Relaxed crystal structures

La12AuNb3O28 (Pm), relaxed in HSE06:
{"group": "Pm", "cell": {"a": 7.719, "b": 11.114, "c": 7.69, "beta": 90.21}, "sites": [["La", "1a", 0.0092, 0, 0.2128], ["La", "1a", 0.5084, 0, 0.255], ["La", "1b", 0.9954, 0.5, 0.7802], ["La", "1b", 0.4957, 0.5, 0.7089], ["La", "2c", 0.2519, 0.2727, 0.0409], ["La", "2c", 0.7544, 0.2736, 0.4481], ["La", "2c", 0.7506, 0.2249, 0.9453], ["La", "2c", 0.2554, 0.226, 0.5414], ["Au", "1a", 0.5035, 0, 0.7446], ["Nb", "1a", 0.005, 0, 0.7441], ["Nb", "1b", 0.4984, 0.5, 0.2409], ["Nb", "1b", 0.9982, 0.5, 0.2463], ["O", "1a", 0.2543, 0, 0.6761], ["O", "1a", 0.7485, 0, 0.8219], ["O", "1b", 0.7578, 0.5, 0.3118], ["O", "1b", 0.2575, 0.5, 0.1774], ["O", "2c", 0.0333, 0.1203, 0.9411], ["O", "2c", 0.5388, 0.1236, 0.5568], ["O", "2c", 0.9723, 0.3792, 0.0477], ["O", "2c", 0.4725, 0.3787, 0.4406], ["O", "2c", 0.042, 0.3686, 0.4039], ["O", "2c", 0.5413, 0.3688, 0.0841], ["O", "2c", 0.9675, 0.1293, 0.584], ["O", "2c", 0.4667, 0.1253, 0.9273], ["O", "2c", 0.2562, 0.1316, 0.2686], ["O", "2c", 0.7568, 0.1319, 0.2223], ["O", "2c", 0.7511, 0.3686, 0.721], ["O", "2c", 0.2513, 0.3675, 0.7678]]}

La12Nb3ReO28 (Pm), relaxed in HSE06:
{"group": "Pm", "cell": {"a": 7.721, "b": 11.092, "c": 7.727, "beta": 90.01}, "sites": [["La", "1a", 0, 0, 0], ["La", "1a", 0.0739, 0, 0.4997], ["La", "1b", 0.4994, 0.5, 0.4808], ["La", "1b", 0.5729, 0.5, 0.9814], ["La", "2c", 0.2394, 0.275, 0.741], ["La", "2c", 0.3331, 0.2261, 0.2399], ["La", "2c", 0.7407, 0.2264, 0.7423], ["La", "2c", 0.8347, 0.2756, 0.2403], ["Nb", "1a", 0.5351, 0, 0.996], ["Nb", "1a", 0.5396, 0, 0.4961], ["Nb", "1b", 0.0381, 0.5, 0.9927], ["Re", "1b", 0.0376, 0.5, 0.4933], ["O", "1a", 0.4691, 0, 0.2359], ["O", "1a", 0.6047, 0, 0.7362], ["O", "1b", 0.103, 0.5, 0.7463], ["O", "1b", 0.9666, 0.5, 0.2433], ["O", "2c", 0.0141, 0.1324, 0.7443], ["O", "2c", 0.0595, 0.1323, 0.2445], ["O", "2c", 0.1962, 0.3682, 0.0289], ["O", "2c", 0.2303, 0.3813, 0.4576], ["O", "2c", 0.3397, 0.1211, 0.5218], ["O", "2c", 0.3799, 0.1319, 0.9515], ["O", "2c", 0.5143, 0.3682, 0.7348], ["O", "2c", 0.5591, 0.368, 0.2375], ["O", "2c", 0.6946, 0.1319, 0.4523], ["O", "2c", 0.7342, 0.1207, 0.022], ["O", "2c", 0.8385, 0.3787, 0.959], ["O", "2c", 0.8819, 0.3711, 0.5296]]}

La11AgNb4O28 (Pm), relaxed in HSE06:
{"group": "Pm", "cell": {"a": 7.598, "b": 10.98, "c": 7.871, "beta": 90.38}, "sites": [["Ag", "1a", 0.0055, 0, 0.2498], ["La", "1a", 0.5092, 0, 0.2934], ["La", "1b", 0.9894, 0.5, 0.7948], ["La", "1b", 0.4884, 0.5, 0.7057], ["La", "2c", 0.2447, 0.2666, 0.0432], ["La", "2c", 0.7545, 0.2722, 0.4539], ["La", "2c", 0.759, 0.2214, 0.955], ["La", "2c", 0.24, 0.225, 0.5472], ["Nb", "1a", 0.5012, 0, 0.744], ["Nb", "1a", 0.0037, 0, 0.7456], ["Nb", "1b", 0.4943, 0.5, 0.2523], ["Nb", "1b", 0.997, 0.5, 0.2502], ["O", "1a", 0.2478, 0, 0.6664], ["O", "1a", 0.7451, 0, 0.8134], ["O", "1b", 0.757, 0.5, 0.323], ["O", "1b", 0.2561, 0.5, 0.1722], ["O", "2c", 0.0423, 0.1286, 0.9154], ["O", "2c", 0.5297, 0.1204, 0.5382], ["O", "2c", 0.9658, 0.378, 0.0541], ["O", "2c", 0.4638, 0.38, 0.4488], ["O", "2c", 0.0449, 0.3676, 0.4009], ["O", "2c", 0.5448, 0.3584, 0.1135], ["O", "2c", 0.954, 0.1345, 0.5896], ["O", "2c", 0.4615, 0.1324, 0.8947], ["O", "2c", 0.2201, 0.1194, 0.2704], ["O", "2c", 0.791, 0.12, 0.231], ["O", "2c", 0.7464, 0.364, 0.7283], ["O", "2c", 0.2446, 0.3662, 0.7745]]}

La12IrNb3O28 (Pm), relaxed in HSE06:
{"group": "Pm", "cell": {"a": 7.718, "b": 11.095, "c": 7.692, "beta": 90.21}, "sites": [["La", "1a", 0.0092, 0, 0.2128], ["La", "1a", 0.5093, 0, 0.2705], ["La", "1b", 0.9933, 0.5, 0.7816], ["La", "1b", 0.4938, 0.5, 0.709], ["La", "2c", 0.2507, 0.2723, 0.0414], ["La", "2c", 0.7537, 0.2741, 0.4476], ["La", "2c", 0.7491, 0.2235, 0.9451], ["La", "2c", 0.2531, 0.2252, 0.5432], ["Ir", "1a", 0.501, 0, 0.7427], ["Nb", "1a", 0.0017, 0, 0.7437], ["Nb", "1b", 0.497, 0.5, 0.2414], ["Nb", "1b", 0.9972, 0.5, 0.2463], ["O", "1a", 0.2502, 0, 0.6813], ["O", "1a", 0.748, 0, 0.8105], ["O", "1b", 0.7568, 0.5, 0.3125], ["O", "1b", 0.2563, 0.5, 0.1769], ["O", "2c", 0.0317, 0.1207, 0.9424], ["O", "2c", 0.5363, 0.1199, 0.5552], ["O", "2c", 0.9705, 0.379, 0.048], ["O", "2c", 0.4712, 0.3787, 0.4412], ["O", "2c", 0.0414, 0.3684, 0.4037], ["O", "2c", 0.5402, 0.3684, 0.085], ["O", "2c", 0.9662, 0.1304, 0.5823], ["O", "2c", 0.464, 0.1241, 0.9156], ["O", "2c", 0.2563, 0.1314, 0.2692], ["O", "2c", 0.7546, 0.1316, 0.2223], ["O", "2c", 0.7489, 0.3679, 0.7215], ["O", "2c", 0.2496, 0.3675, 0.7684]]}

La12BiNb3O28 (Pm), relaxed in HSE06:
{"group": "Pm", "cell": {"a": 7.785, "b": 11.117, "c": 7.748, "beta": 89.68}, "sites": [["La", "1a", 0.0092, 0, 0.2128], ["La", "1a", 0.5072, 0, 0.2626], ["La", "1b", 0.9927, 0.5, 0.7868], ["La", "1b", 0.4926, 0.5, 0.7132], ["La", "2c", 0.2519, 0.2737, 0.0452], ["La", "2c", 0.7501, 0.2736, 0.457], ["La", "2c", 0.7554, 0.2287, 0.9589], ["La", "2c", 0.2463, 0.2285, 0.5415], ["Bi", "1a", 0.5021, 0, 0.751], ["Nb", "1a", 0.0004, 0, 0.7514], ["Nb", "1b", 0.4937, 0.5, 0.2489], ["Nb", "1b", 0.9933, 0.5, 0.2521], ["O", "1a", 0.242, 0, 0.678], ["O", "1a", 0.7564, 0, 0.8353], ["O", "1b", 0.756, 0.5, 0.3172], ["O", "1b", 0.256, 0.5, 0.1862], ["O", "2c", 0.0362, 0.1215, 0.949], ["O", "2c", 0.5316, 0.126, 0.5537], ["O", "2c", 0.9717, 0.3803, 0.0534], ["O", "2c", 0.4705, 0.3796, 0.4491], ["O", "2c", 0.0376, 0.3683, 0.4073], ["O", "2c", 0.54, 0.3692, 0.0948], ["O", "2c", 0.9607, 0.1317, 0.5959], ["O", "2c", 0.4685, 0.1317, 0.9358], ["O", "2c", 0.254, 0.132, 0.2725], ["O", "2c", 0.7561, 0.1322, 0.2303], ["O", "2c", 0.7485, 0.3685, 0.7293], ["O", "2c", 0.2476, 0.3674, 0.7718]]}

TlLa11Nb4O28 (Pm), relaxed in HSE06:
{"group": "Pm", "cell": {"a": 7.673, "b": 11.038, "c": 7.803, "beta": 90.14}, "sites": [["Tl", "1a", 0.0136, 0, 0.1962], ["La", "1a", 0.5125, 0, 0.2909], ["La", "1b", 0.9894, 0.5, 0.7894], ["La", "1b", 0.4888, 0.5, 0.7089], ["La", "2c", 0.2481, 0.2713, 0.0451], ["La", "2c", 0.7523, 0.2725, 0.455], ["La", "2c", 0.7543, 0.2244, 0.9541], ["La", "2c", 0.2459, 0.2254, 0.5433], ["Nb", "1a", 0.5044, 0, 0.7495], ["Nb", "1a", 0.0055, 0, 0.7495], ["Nb", "1b", 0.4946, 0.5, 0.2495], ["Nb", "1b", 0.9948, 0.5, 0.25], ["O", "1a", 0.2441, 0, 0.6751], ["O", "1a", 0.7434, 0, 0.8182], ["O", "1b", 0.7556, 0.5, 0.3201], ["O", "1b", 0.2552, 0.5, 0.1782], ["O", "2c", 0.0354, 0.1188, 0.9481], ["O", "2c", 0.531, 0.1204, 0.5471], ["O", "2c", 0.9675, 0.379, 0.052], ["O", "2c", 0.4667, 0.3792, 0.4475], ["O", "2c", 0.041, 0.3675, 0.4026], ["O", "2c", 0.5415, 0.3641, 0.102], ["O", "2c", 0.9559, 0.1393, 0.6135], ["O", "2c", 0.4604, 0.1324, 0.9012], ["O", "2c", 0.2422, 0.1266, 0.272], ["O", "2c", 0.772, 0.1277, 0.2303], ["O", "2c", 0.7439, 0.3671, 0.7284], ["O", "2c", 0.2438, 0.3661, 0.7727]]}

La12Nb4O27Se (P1), relaxed in r2SCAN:
{"group": "P1", "cell": {"a": 7.823, "b": 11.292, "c": 7.784, "alpha": 87.63, "beta": 90.07, "gamma": 90.29}, "sites": [["La", "1a", 0.0092, 0, 0.2128], ["La", "1a", 0.5048, 1.0092, 0.2695], ["La", "1a", 0.9888, 0.5095, 0.7778], ["La", "1a", 0.4866, 0.494, 0.7224], ["La", "1a", 0.2292, 0.2993, 0.0818], ["La", "1a", 0.2526, 0.7298, 0.0407], ["La", "1a", 0.7522, 0.271, 0.4559], ["La", "1a", 0.7408, 0.725, 0.4492], ["La", "1a", 0.7772, 0.2359, 0.954], ["La", "1a", 0.7496, 0.7712, 0.9593], ["La", "1a", 0.2492, 0.2236, 0.5625], ["La", "1a", 0.2441, 0.7683, 0.539], ["Nb", "1a", 0.5195, 0.976, 0.7127], ["Nb", "1a", 0.0108, -0.0084, 0.7406], ["Nb", "1a", 0.4907, 0.5041, 0.2577], ["Nb", "1a", 0.9874, 0.5076, 0.261], ["O", "1a", 0.2434, -0.0109, 0.6648], ["O", "1a", 0.7442, 0.9767, 0.7944], ["O", "1a", 0.7504, 0.4978, 0.3259], ["O", "1a", 0.2491, 0.5144, 0.1943], ["O", "1a", 0.0199, 0.1134, 0.9438], ["O", "1a", 0.0329, 0.8769, 0.9414], ["O", "1a", 0.5333, 0.1109, 0.535], ["O", "1a", 0.5267, 0.8723, 0.5226], ["O", "1a", 0.9578, 0.3924, 0.0535], ["O", "1a", 0.9666, 0.6275, 0.0665], ["O", "1a", 0.4639, 0.3765, 0.4485], ["O", "1a", 0.4644, 0.6169, 0.4635], ["O", "1a", 0.0436, 0.363, 0.3905], ["O", "1a", 0.0261, 0.6223, 0.4354], ["O", "1a", 0.5255, 0.3923, 0.0836], ["O", "1a", 0.5422, 0.6478, 0.1236], ["O", "1a", 0.9595, 0.1342, 0.6012], ["O", "1a", 0.961, 0.8688, 0.5783], ["Se", "1a", 0.4365, 0.1327, 0.9207], ["O", "1a", 0.4599, 0.8465, 0.8693], ["O", "1a", 0.2409, 0.1389, 0.2864], ["O", "1a", 0.2531, 0.8683, 0.2625], ["O", "1a", 0.7611, 0.1395, 0.2281], ["O", "1a", 0.7514, 0.8742, 0.2212], ["O", "1a", 0.7501, 0.372, 0.719], ["O", "1a", 0.7378, 0.6351, 0.7323], ["O", "1a", 0.2276, 0.3732, 0.7781], ["O", "1a", 0.243, 0.6313, 0.7771]]}

TlLa11Nb4O28 (P1), relaxed in HSE06:
{"group": "P1", "cell": {"a": 7.764, "b": 11.098, "c": 7.628, "alpha": 89.02, "beta": 90.09, "gamma": 90.07}, "sites": [["La", "1a", 0.0102, 0.002, 0.2128], ["La", "1a", 0.5164, 0.0077, 0.275], ["La", "1a", 0.9987, 0.4991, 0.7899], ["La", "1a", 0.503, 0.5061, 0.7252], ["Tl", "1a", 0.2539, 0.2557, 0.0234], ["La", "1a", 0.2527, 0.7289, 0.0464], ["La", "1a", 0.755, 0.2816, 0.4545], ["La", "1a", 0.755, 0.7293, 0.4474], ["La", "1a", 0.7524, 0.2279, 0.9581], ["La", "1a", 0.7573, 0.775, 0.9477], ["La", "1a", 0.2552, 0.2362, 0.537], ["La", "1a", 0.259, 0.7757, 0.5424], ["Nb", "1a", 0.5116, 0.0014, 0.7449], ["Nb", "1a", 0.0116, 0.0038, 0.7387], ["Nb", "1a", 0.4966, 0.502, 0.2479], ["Nb", "1a", 1.0021, 0.5039, 0.256], ["O", "1a", 0.2517, 0.0086, 0.6777], ["O", "1a", 0.7515, 0.0006, 0.8064], ["O", "1a", 0.7607, 0.5061, 0.3187], ["O", "1a", 0.2593, 0.5144, 0.1925], ["O", "1a", 0.0285, 0.1217, 0.9406], ["O", "1a", 0.037, 0.8816, 0.941], ["O", "1a", 0.5316, 0.1281, 0.5491], ["O", "1a", 0.5379, 0.886, 0.5413], ["O", "1a", 0.9784, 0.3799, 0.0722], ["O", "1a", 0.9722, 0.6228, 0.0465], ["O", "1a", 0.474, 0.3871, 0.46], ["O", "1a", 0.4772, 0.6273, 0.4505], ["O", "1a", 0.0414, 0.3893, 0.4461], ["O", "1a", 0.0434, 0.647, 0.3953], ["O", "1a", 0.5442, 0.3708, 0.1008], ["O", "1a", 0.5438, 0.6332, 0.0851], ["O", "1a", 0.9709, 0.1367, 0.5785], ["O", "1a", 0.97, 0.8756, 0.5788], ["O", "1a", 0.4753, 0.1206, 0.9238], ["O", "1a", 0.4643, 0.8625, 0.8893], ["O", "1a", 0.2563, 0.1543, 0.2516], ["O", "1a", 0.2619, 0.8801, 0.2663], ["O", "1a", 0.7633, 0.136, 0.2332], ["O", "1a", 0.7557, 0.8759, 0.2171], ["O", "1a", 0.7516, 0.3707, 0.7338], ["O", "1a", 0.7569, 0.6321, 0.7247], ["O", "1a", 0.2604, 0.3579, 0.7964], ["O", "1a", 0.2496, 0.6292, 0.7719]]}

La11AgNb4O28 (P1), relaxed in r2SCAN:
{"group": "P1", "cell": {"a": 7.788, "b": 11.151, "c": 7.53, "alpha": 88.9, "beta": 89.18, "gamma": 88.62}, "sites": [["La", "1a", 0.0102, 0.002, 0.21], ["La", "1a", 0.5104, 0.0004, 0.2162], ["La", "1a", 1.0202, 0.4894, 0.7646], ["La", "1a", 0.5203, 0.4961, 0.7219], ["Ag", "1a", 0.2594, 0.2488, 0.0006], ["La", "1a", 0.2637, 0.7257, 0.0387], ["La", "1a", 0.7711, 0.2743, 0.4328], ["La", "1a", 0.7655, 0.7199, 0.4299], ["La", "1a", 0.7488, 0.2205, 0.9326], ["La", "1a", 0.7696, 0.7713, 0.9291], ["La", "1a", 0.2673, 0.228, 0.518], ["La", "1a", 0.263, 0.7677, 0.5341], ["Nb", "1a", 0.5119, -0.0054, 0.7231], ["Nb", "1a", 0.0121, -0.0023, 0.7272], ["Nb", "1a", 0.5171, 0.4989, 0.2323], ["Nb", "1a", 0.0269, 0.4963, 0.2437], ["O", "1a", 0.2596, -0.0028, 0.6656], ["O", "1a", 0.7518, 0.0006, 0.7966], ["O", "1a", 0.7818, 0.4945, 0.3016], ["O", "1a", 0.2794, 0.5148, 0.1785], ["O", "1a", 0.0183, 0.111, 0.9185], ["O", "1a", 0.0488, 0.8724, 0.9275], ["O", "1a", 0.5434, 0.1246, 0.5462], ["O", "1a", 0.5468, 0.8732, 0.5512], ["O", "1a", 0.0362, 0.3603, 0.0595], ["O", "1a", 0.9819, 0.6115, 0.04], ["O", "1a", 0.4912, 0.3795, 0.4374], ["O", "1a", 0.4924, 0.6216, 0.4436], ["O", "1a", 0.058, 0.3816, 0.4423], ["O", "1a", 0.0598, 0.6317, 0.3991], ["O", "1a", 0.5783, 0.3853, 0.0593], ["O", "1a", 0.5607, 0.6392, 0.0797], ["O", "1a", 0.9837, 0.1191, 0.5371], ["O", "1a", 0.9683, 0.8621, 0.5728], ["O", "1a", 0.4621, 0.1303, 0.9242], ["O", "1a", 0.478, 0.8787, 0.9236], ["O", "1a", 0.2549, 0.1483, 0.2271], ["O", "1a", 0.2643, 0.8755, 0.2625], ["O", "1a", 0.7552, 0.1307, 0.211], ["O", "1a", 0.7652, 0.8718, 0.2049], ["O", "1a", 0.7755, 0.3643, 0.7123], ["O", "1a", 0.7696, 0.6225, 0.7129], ["O", "1a", 0.2769, 0.3493, 0.7766], ["O", "1a", 0.2669, 0.6233, 0.7666]]}

La11AuNb4O28 (P1), relaxed in HSE06:
{"group": "P1", "cell": {"a": 7.779, "b": 11.101, "c": 7.585, "alpha": 88.62, "beta": 88.86, "gamma": 88.12}, "sites": [["La", "1a", 0.0102, 0.002, 0.21], ["La", "1a", 0.5103, -0.0054, 0.2202], ["La", "1a", 0.0222, 0.485, 0.7831], ["La", "1a", 0.523, 0.4934, 0.7236], ["Au", "1a", 0.2639, 0.2469, 0.0112], ["La", "1a", 0.2667, 0.7247, 0.0439], ["La", "1a", 0.7761, 0.2721, 0.4444], ["La", "1a", 0.7683, 0.719, 0.4454], ["La", "1a", 0.7353, 0.2174, 0.9416], ["La", "1a", 0.7745, 0.7682, 0.9436], ["La", "1a", 0.2697, 0.2261, 0.5248], ["La", "1a", 0.263, 0.764, 0.5391], ["Nb", "1a", 0.5107, 0.99, 0.7306], ["Nb", "1a", 0.0095, 0.9953, 0.7366], ["Nb", "1a", 0.5241, 0.5007, 0.2427], ["Nb", "1a", 0.033, 0.496, 0.256], ["O", "1a", 0.2592, 0.9947, 0.681], ["O", "1a", 0.7493, -0.0063, 0.8033], ["O", "1a", 0.789, 0.4934, 0.3123], ["O", "1a", 0.2868, 0.5193, 0.1954], ["O", "1a", 0.0026, 0.1082, 0.9243], ["O", "1a", 0.0494, 0.8721, 0.9414], ["O", "1a", 0.5451, 0.1267, 0.5723], ["O", "1a", 0.5429, 0.8729, 0.5581], ["O", "1a", 0.0573, 0.3602, 0.0725], ["O", "1a", 0.988, 0.6073, 0.0491], ["O", "1a", 0.4979, 0.3779, 0.4434], ["O", "1a", 0.4996, 0.6194, 0.4601], ["O", "1a", 0.0627, 0.3796, 0.4497], ["O", "1a", 0.0601, 0.6316, 0.4054], ["O", "1a", 0.5894, 0.3934, 0.067], ["O", "1a", 0.5649, 0.6455, 0.1045], ["O", "1a", 0.9867, 0.1147, 0.5468], ["O", "1a", 0.9702, 0.8563, 0.5933], ["O", "1a", 0.4574, 0.1275, 0.942], ["O", "1a", 0.4819, 0.8772, 0.9347], ["O", "1a", 0.2548, 0.1467, 0.2358], ["O", "1a", 0.2641, 0.8728, 0.2697], ["O", "1a", 0.7512, 0.131, 0.2213], ["O", "1a", 0.7689, 0.8701, 0.2177], ["O", "1a", 0.7805, 0.3599, 0.7227], ["O", "1a", 0.7713, 0.6201, 0.7278], ["O", "1a", 0.282, 0.3443, 0.7854], ["O", "1a", 0.2687, 0.6212, 0.7747]]}

La11CuNb4O28 (P1), relaxed in r2SCAN:
{"group": "P1", "cell": {"a": 7.772, "b": 11.101, "c": 7.516, "alpha": 88.77, "beta": 88.79, "gamma": 88.21}, "sites": [["La", "1a", 0.0112, 0.004, 0.21], ["La", "1a", 0.5089, 0.9967, 0.2242], ["La", "1a", 0.0231, 0.4804, 0.7768], ["La", "1a", 0.5213, 0.4915, 0.7338], ["Cu", "1a", 0.2566, 0.241, 0.0056], ["La", "1a", 0.2633, 0.723, 0.0497], ["La", "1a", 0.7731, 0.2708, 0.441], ["La", "1a", 0.7678, 0.7157, 0.4385], ["La", "1a", 0.7331, 0.2151, 0.9377], ["La", "1a", 0.7726, 0.7682, 0.9358], ["La", "1a", 0.2681, 0.2249, 0.5232], ["La", "1a", 0.2605, 0.7625, 0.5432], ["Nb", "1a", 0.5054, 0.9904, 0.7321], ["Nb", "1a", 0.0072, 0.9958, 0.7345], ["Nb", "1a", 0.5211, 0.4971, 0.2426], ["Nb", "1a", 0.0326, 0.4898, 0.2498], ["O", "1a", 0.2568, 0.9915, 0.6714], ["O", "1a", 0.7477, 0.9996, 0.808], ["O", "1a", 0.7852, 0.4881, 0.3091], ["O", "1a", 0.2841, 0.5146, 0.1889], ["O", "1a", 0.0159, 0.1141, 0.9189], ["O", "1a", 0.0504, 0.873, 0.9401], ["O", "1a", 0.5441, 0.1215, 0.5574], ["O", "1a", 0.5456, 0.8688, 0.5625], ["O", "1a", 0.0595, 0.353, 0.0745], ["O", "1a", 0.9826, 0.6055, 0.0481], ["O", "1a", 0.4924, 0.3761, 0.4473], ["O", "1a", 0.4945, 0.6181, 0.4555], ["O", "1a", 0.0606, 0.3801, 0.4577], ["O", "1a", 0.0623, 0.6294, 0.4026], ["O", "1a", 0.5793, 0.3853, 0.0638], ["O", "1a", 0.5638, 0.6394, 0.0933], ["O", "1a", 0.9847, 0.1114, 0.5354], ["O", "1a", 0.9622, 0.8531, 0.5954], ["O", "1a", 0.4429, 0.1295, 0.9326], ["O", "1a", 0.478, 0.8763, 0.9361], ["O", "1a", 0.2539, 0.1551, 0.2218], ["O", "1a", 0.2625, 0.8748, 0.2731], ["O", "1a", 0.7509, 0.1295, 0.217], ["O", "1a", 0.7666, 0.87, 0.2138], ["O", "1a", 0.7778, 0.3585, 0.7215], ["O", "1a", 0.7694, 0.6161, 0.7236], ["O", "1a", 0.2764, 0.3334, 0.7968], ["O", "1a", 0.2668, 0.6179, 0.7778]]}

La11AgNb4O28 (P1), relaxed in HSE06:
{"group": "P1", "cell": {"a": 7.767, "b": 11.084, "c": 7.588, "alpha": 88.77, "beta": 89.09, "gamma": 88.46}, "sites": [["La", "1a", 0.0102, 0.002, 0.21], ["La", "1a", 0.5094, -0.002, 0.2161], ["La", "1a", 0.0203, 0.4865, 0.7822], ["La", "1a", 0.5204, 0.494, 0.7231], ["Ag", "1a", 0.2603, 0.2476, 0.0081], ["La", "1a", 0.2648, 0.7252, 0.0442], ["La", "1a", 0.7734, 0.2721, 0.4446], ["La", "1a", 0.7657, 0.7197, 0.4443], ["La", "1a", 0.7428, 0.2197, 0.9428], ["La", "1a", 0.7719, 0.7692, 0.9423], ["La", "1a", 0.2681, 0.2265, 0.5231], ["La", "1a", 0.2624, 0.7651, 0.5389], ["Nb", "1a", 0.5112, 0.9921, 0.7315], ["Nb", "1a", 0.0105, 0.9963, 0.7371], ["Nb", "1a", 0.5201, 0.4995, 0.2406], ["Nb", "1a", 0.0289, 0.4959, 0.2536], ["O", "1a", 0.2592, 0.9941, 0.6801], ["O", "1a", 0.7506, -0.0013, 0.8051], ["O", "1a", 0.7844, 0.4925, 0.3088], ["O", "1a", 0.2821, 0.5178, 0.1929], ["O", "1a", 0.0126, 0.1106, 0.9249], ["O", "1a", 0.0473, 0.8732, 0.9425], ["O", "1a", 0.543, 0.1248, 0.5648], ["O", "1a", 0.5448, 0.871, 0.5649], ["O", "1a", 0.0448, 0.361, 0.0679], ["O", "1a", 0.9854, 0.6091, 0.0477], ["O", "1a", 0.4946, 0.3777, 0.4427], ["O", "1a", 0.4959, 0.6196, 0.4568], ["O", "1a", 0.0595, 0.3795, 0.4462], ["O", "1a", 0.0571, 0.6322, 0.4037], ["O", "1a", 0.5781, 0.3896, 0.0655], ["O", "1a", 0.5621, 0.643, 0.0999], ["O", "1a", 0.9862, 0.1156, 0.5474], ["O", "1a", 0.9689, 0.8569, 0.5947], ["O", "1a", 0.4605, 0.1295, 0.9373], ["O", "1a", 0.4812, 0.8789, 0.9359], ["O", "1a", 0.2552, 0.1486, 0.2332], ["O", "1a", 0.264, 0.8739, 0.27], ["O", "1a", 0.7535, 0.1316, 0.2203], ["O", "1a", 0.7665, 0.8707, 0.2172], ["O", "1a", 0.7774, 0.3613, 0.7218], ["O", "1a", 0.7687, 0.6207, 0.7262], ["O", "1a", 0.2769, 0.3448, 0.7835], ["O", "1a", 0.2676, 0.6225, 0.7742]]}

La12Nb3IO28 (Pm), relaxed in r2SCAN:
{"group": "Pm", "cell": {"a": 7.804, "b": 11.199, "c": 7.74, "beta": 89.71}, "sites": [["La", "1a", 0.0092, 0, 0.2128], ["La", "1a", 0.5115, 0, 0.2855], ["La", "1b", 0.9947, 0.5, 0.7807], ["La", "1b", 0.4933, 0.5, 0.7172], ["La", "2c", 0.2486, 0.2754, 0.0499], ["La", "2c", 0.747, 0.2738, 0.4533], ["La", "2c", 0.7596, 0.2315, 0.9573], ["La", "2c", 0.2498, 0.2269, 0.5434], ["I", "1a", 0.5094, 0, 0.768], ["Nb", "1a", 0.0059, 0, 0.7466], ["Nb", "1b", 0.493, 0.5, 0.2486], ["Nb", "1b", 0.9943, 0.5, 0.2537], ["O", "1a", 0.2342, 0, 0.6666], ["O", "1a", 0.7437, 0, 0.8436], ["O", "1b", 0.7555, 0.5, 0.3159], ["O", "1b", 0.2553, 0.5, 0.1799], ["O", "2c", 0.035, 0.121, 0.9477], ["O", "2c", 0.5336, 0.1332, 0.5402], ["O", "2c", 0.971, 0.3799, 0.0514], ["O", "2c", 0.4665, 0.3813, 0.4468], ["O", "2c", 0.0416, 0.3692, 0.4075], ["O", "2c", 0.5395, 0.3681, 0.0911], ["O", "2c", 0.951, 0.133, 0.5995], ["O", "2c", 0.4661, 0.1251, 0.9329], ["O", "2c", 0.2517, 0.1325, 0.273], ["O", "2c", 0.7592, 0.1326, 0.2266], ["O", "2c", 0.7487, 0.3703, 0.728], ["O", "2c", 0.2492, 0.3668, 0.7744]]}

La12BiNb3O28 (P1), relaxed in HSE06:
{"group": "P1", "cell": {"a": 7.808, "b": 11.099, "c": 7.886, "alpha": 89.37, "beta": 89.62, "gamma": 91.06}, "sites": [["La", "1a", 0.0102, 0.002, 0.2128], ["La", "1a", 0.5113, 0.005, 0.2802], ["La", "1a", 0.9992, 0.5046, 0.7255], ["La", "1a", 0.5089, 0.5075, 0.7531], ["Bi", "1a", 0.2659, 0.2474, 0.0063], ["La", "1a", 0.2458, 0.7337, 0.0169], ["La", "1a", 0.7575, 0.2674, 0.492], ["La", "1a", 0.749, 0.7662, 0.5158], ["La", "1a", 0.7684, 0.267, 1.017], ["La", "1a", 0.7416, 0.7679, 0.9824], ["La", "1a", 0.2611, 0.2351, 0.533], ["La", "1a", 0.2559, 0.7412, 0.4928], ["Nb", "1a", 0.5097, 1.0012, 0.7498], ["Nb", "1a", 0.019, 0.0008, 0.7419], ["La", "1a", 0.5057, 0.5025, 0.2623], ["Nb", "1a", 0.0093, 0.5042, 0.2608], ["O", "1a", 0.2545, 0.0342, 0.7157], ["O", "1a", 0.7519, -0.0222, 0.7745], ["O", "1a", 0.7838, 0.4137, 0.2459], ["O", "1a", 0.2338, 0.5904, 0.2613], ["O", "1a", 0.0399, 0.1378, 0.9566], ["O", "1a", 0.0215, 0.8916, 0.9496], ["O", "1a", 0.5326, 0.1192, 0.548], ["O", "1a", 0.4906, 0.8866, 0.5555], ["O", "1a", 0.0908, 0.3735, 0.1045], ["O", "1a", 0.9523, 0.6131, 0.0783], ["O", "1a", 0.4887, 0.3732, 0.5017], ["O", "1a", 0.5163, 0.6353, 0.4921], ["O", "1a", 0.0486, 0.3891, 0.4654], ["O", "1a", -0.0441, 0.616, 0.4448], ["O", "1a", 0.4792, 0.3547, 0.0482], ["O", "1a", 0.5134, 0.6324, 0.0215], ["O", "1a", 0.9743, 0.1291, 0.5878], ["O", "1a", 1.0178, 0.8771, 0.5821], ["O", "1a", 0.4838, 0.1315, 0.9231], ["O", "1a", 0.4683, 0.8787, 0.9167], ["O", "1a", 0.2689, 0.151, 0.2371], ["O", "1a", 0.2537, 0.8759, 0.2537], ["O", "1a", 0.7629, 0.1333, 0.2428], ["O", "1a", 0.7525, 0.8729, 0.2472], ["O", "1a", 0.7634, 0.3719, 0.7607], ["O", "1a", 0.7671, 0.6401, 0.7531], ["O", "1a", 0.2406, 0.3441, 0.7845], ["O", "1a", 0.2406, 0.6298, 0.7539]]}
